Relaxed surfaces of Sr4GeTi3O12 (R-3m)

Miller indices refer to the conventional cell with roughly a = 5.5 Å, c = 26.9 Å. A slab's termination, or an adsorbate's site, needn't be the most stable one. Unless it was free, the lattice is the bulk crystal's, which may come from another functional.

A (10-14) slab (3 Ge, 36 O, 12 Sr and 9 Ti atoms), relaxed in r2SCAN:
60
Lattice="5.4858 0 0 0 10.9732 0 0 0 27.119" pbc="T T F"
O 0 5.752 7.653
O 2.743 8.056 7.698
Sr 2.743 5.612 7.887
Sr 0 8.202 7.911
O 1.448 4.089 9.448
O 4.038 4.089 9.448
Ti 0 5.377 9.422
Ti 2.743 8.361 9.491
O 1.273 9.698 9.508
O 4.212 9.698 9.508
O 1.372 6.893 9.714
O 4.113 6.893 9.714
O 1.335 1.352 9.781
O 4.151 1.352 9.781
Ti 2.743 2.663 9.826
Ge 0 0.043 9.884
Sr 2.743 5.596 11.521
Sr 0 2.741 11.63
O 2.743 2.895 11.616
O 0 5.283 11.583
Sr 0 8.195 11.565
O 2.743 8.42 11.618
O 0 10.851 11.659
Sr 2.743 10.928 11.661
Ti 0 5.47 13.433
O 1.363 6.835 13.412
O 4.122 6.835 13.412
O 1.413 1.432 13.463
O 4.073 1.432 13.463
Ge 2.743 2.746 13.559
Ti 2.743 8.232 13.559
Ti 0 0.021 13.686
O 1.413 4.059 13.656
O 4.073 4.059 13.656
O 1.363 9.63 13.707
O 4.122 9.63 13.707
O 0 0.208 15.536
O 2.743 2.596 15.503
Sr 0 2.75 15.489
Sr 2.743 5.536 15.458
O 0 5.613 15.46
O 2.743 8.045 15.501
Sr 0 8.27 15.554
Sr 2.743 10.869 15.598
Ge 0 5.448 17.235
Ti 2.743 2.829 17.293
O 1.335 4.139 17.338
O 4.151 4.139 17.338
O 1.372 9.572 17.405
O 4.113 9.572 17.405
O 1.273 6.766 17.611
O 4.212 6.766 17.611
Ti 2.743 8.103 17.628
Ti 0 0.114 17.697
O 1.448 1.402 17.671
O 4.038 1.402 17.671
Sr 0 8.262 19.208
Sr 2.743 10.852 19.232
O 2.743 8.409 19.421
O 0 10.713 19.466
